Relaxed surfaces of Ga2Hf5N3 (R-3m)

Miller indices refer to the conventional cell with roughly a = 3.2 Å, c = 49.8 Å. A slab's termination, or an adsorbate's site, needn't be the most stable one. Unless it was free, the lattice is the bulk crystal's, which may come from another functional.

A (0001) slab with CO added as an adsorbate (CGa6Hf15N9O), relaxed in RPBE with the first 21 atoms held:
32
Lattice="0 5.5878 0 -4.8392 2.7939 0 0 0 29.5511" pbc="T T F"
Ga 0 0 6.223
Ga -1.613 2.794 6.223
Ga -3.226 5.588 6.223
Hf -3.226 1.863 8.452
Hf 0 1.863 8.452
Hf -1.613 4.656 8.452
N -1.613 0.931 9.817
N -3.226 3.725 9.817
N 0 3.725 9.817
Hf 0 0 11.12
Hf -1.613 2.794 11.12
Hf -3.226 5.588 11.12
N -3.226 1.863 12.422
N 0 1.863 12.422
N -1.613 4.656 12.422
Hf -1.613 0.931 13.76
Hf -3.226 3.725 13.76
Hf 0 3.725 13.76
Ga 0 0 15.989
Ga -1.613 2.794 15.989
Ga -3.226 5.588 15.989
Hf -1.612 0.931 18.189
Hf -3.232 3.721 18.246
Hf 0 3.732 18.246
N -3.183 1.838 19.52
N -0.037 1.857 19.505
N -1.626 4.691 19.505
Hf -1.622 2.753 20.833
Hf -3.195 5.616 20.833
Hf -0.088 0.051 20.884
C -1.51 0.872 22.145
O -2.654 1.533 22.485

A (0001) slab with CO added as an adsorbate (CGa6Hf15N9O), relaxed in RPBE with the first 21 atoms held:
32
Lattice="0 5.5878 0 -4.8392 2.7939 0 0 0 29.5511" pbc="T T F"
Ga 0 0 6.223
Ga -1.613 2.794 6.223
Ga -3.226 5.588 6.223
Hf -3.226 1.863 8.452
Hf 0 1.863 8.452
Hf -1.613 4.656 8.452
N -1.613 0.931 9.817
N -3.226 3.725 9.817
N 0 3.725 9.817
Hf 0 0 11.12
Hf -1.613 2.794 11.12
Hf -3.226 5.588 11.12
N -3.226 1.863 12.422
N 0 1.863 12.422
N -1.613 4.656 12.422
Hf -1.613 0.931 13.76
Hf -3.226 3.725 13.76
Hf 0 3.725 13.76
Ga 0 0 15.989
Ga -1.613 2.794 15.989
Ga -3.226 5.588 15.989
Hf -4.835 6.497 18.247
Hf -1.618 6.497 18.247
Hf -3.227 3.751 18.27
N -3.227 1.873 19.425
N -4.811 4.649 19.531
N -1.642 4.649 19.532
Hf -1.619 2.769 20.769
Hf -4.834 8.357 20.769
Hf -3.227 5.77 21.002
C -3.226 1.892 22.196
O -3.227 3.292 22.291
